Relaxed crystal structures

V2O5 (C2/m), relaxed in r2SCAN:
{"group": "C2/m", "cell": {"a": 15.451, "b": 3.565, "c": 10.154, "beta": 110.54}, "sites": [["V", "4i", 0.3398, 0, 0.1114], ["V", "4i", 0.1171, 0, 0.1145], ["V", "4i", 0.2907, 0, 0.414], ["O", "2a", 0, 0, 0], ["O", "4i", 0.8175, 0, 0.0562], ["O", "4i", 0.6363, 0, 0.0742], ["O", "4i", 0.4404, 0, 0.2202], ["O", "4i", 0.2672, 0, 0.2235], ["O", "4i", 0.1123, 0, 0.2672], ["O", "4i", 0.2438, 0, 0.5744], ["O", "4i", 0.3978, 0, 0.4792]]}

V2O5 (Pnma), relaxed in r2SCAN:
{"group": "Pnma", "cell": {"a": 7.949, "b": 6.456, "c": 7.517}, "sites": [["V", "4c", 0.1744, 0.25, 0.2349], ["V", "4c", 0.8807, 0.25, 0.8816], ["O", "4c", 0.711, 0.25, 0.0219], ["O", "4c", 0.0537, 0.25, 0.0112], ["O", "8d", 0.8769, 0.0314, 0.7527], ["O", "4c", 0.3608, 0.25, 0.1638]]}

NbV3O10 (Pmn21), relaxed in r2SCAN:
{"group": "Pmn2_1", "cell": {"a": 6.637, "b": 7.669, "c": 7.741}, "sites": [["Nb", "2a", 0, 0.9148, 0.237], ["V", "2a", 0, 0.4145, 0.2515], ["V", "2a", 0, 0.6237, 0.8722], ["V", "2a", 0, 0.1385, 0.6167], ["O", "2a", 0, 0.4528, 0.0177], ["O", "2a", 0, 0.9558, 0.49], ["O", "2a", 0, 0.8063, -0.004], ["O", "2a", 0, 0.3103, 0.4815], ["O", "4b", 0.2156, 0.6172, 0.7521], ["O", "4b", 0.2093, 0.1394, 0.7449], ["O", "2a", 0, 0.1344, 0.1801], ["O", "2a", 0, 0.614, 0.313]]}

NbV3O10 (P21), relaxed in r2SCAN:
{"group": "P2_1", "cell": {"a": 5.473, "b": 6.802, "c": 11.645, "beta": 90.99}, "sites": [["Nb", "2a", 0.2176, 0.3436, 0.8084], ["V", "2a", 0.7163, 0.6535, 0.688], ["V", "2a", 0.2493, 0.5246, 0.0995], ["V", "2a", 0.7376, 0.4708, 0.408], ["O", "2a", 0.975, 0.5042, 0.7565], ["O", "2a", 0.4888, 0.5252, 0.7388], ["O", "2a", 0.0277, 0.1462, 0.8829], ["O", "2a", 0.5277, 0.1705, 0.8539], ["O", "2a", 0.0376, 0.8286, 0.6273], ["O", "2a", 0.5411, 0.8587, 0.6228], ["O", "2a", 0.2851, 0.4771, 0.9548], ["O", "2a", 0.7534, 0.5269, 0.5556], ["O", "2a", 0.2376, 0.1899, 0.6652], ["O", "2a", 0.7563, 0.8158, 0.8233]]}

NbV7O20 (P1), relaxed in r2SCAN:
{"group": "P1", "cell": {"a": 5.415, "b": 6.72, "c": 11.508, "alpha": 89.54, "beta": 90.31, "gamma": 89.81}, "sites": [["Nb", "1a", 0.1983, -0.0003, 0.3095], ["V", "1a", 0.8164, 0.5033, 0.6959], ["V", "1a", 0.2259, 0.6237, 0.0902], ["V", "1a", 0.7793, 0.1315, 0.9049], ["V", "1a", 0.3159, 0.8042, 0.8066], ["V", "1a", 0.7055, 0.3003, 0.19], ["V", "1a", 0.2859, 0.181, 0.6019], ["V", "1a", 0.7063, 0.672, 0.4082], ["O", "1a", 0.0106, 0.1923, 0.2408], ["O", "1a", 0.9781, 0.6792, 0.7551], ["O", "1a", 0.0456, 0.0287, 0.8825], ["O", "1a", 0.9596, 0.5194, 0.1136], ["O", "1a", 0.0528, 0.3482, 0.6458], ["O", "1a", 0.929, 0.8458, 0.3672], ["O", "1a", 0.2415, 0.8416, 0.1676], ["O", "1a", 0.7588, 0.3516, 0.8302], ["O", "1a", 0.2487, 0.9616, 0.6749], ["O", "1a", 0.7382, 0.4698, 0.3248], ["O", "1a", 0.2565, 0.1423, 0.454], ["O", "1a", 0.7468, 0.6156, 0.5541], ["O", "1a", 0.2556, 0.6787, 0.9426], ["O", "1a", 0.74, 0.1768, 0.0527], ["O", "1a", 0.4306, 0.7756, 0.3863], ["O", "1a", 0.5549, 0.2757, 0.6299], ["O", "1a", 0.4817, 0.6352, 0.7438], ["O", "1a", 0.5302, 0.1346, 0.2551], ["O", "1a", 0.4662, 0.4688, 0.1348], ["O", "1a", 0.5454, 0.9668, 0.8589]]}

NbVO5 (P4/n), relaxed in SCAN:
{"group": "P4/n", "origin": 2, "cell": {"a": 6.687, "c": 4.086}, "sites": [["V", "2a", 0.25, 0.75, 0], ["Nb", "2c", 0.25, 0.25, 0.3059], ["O", "2c", 0.25, 0.25, 0.7375], ["O", "8g", 0.0424, 0.7129, 0.7662]]}
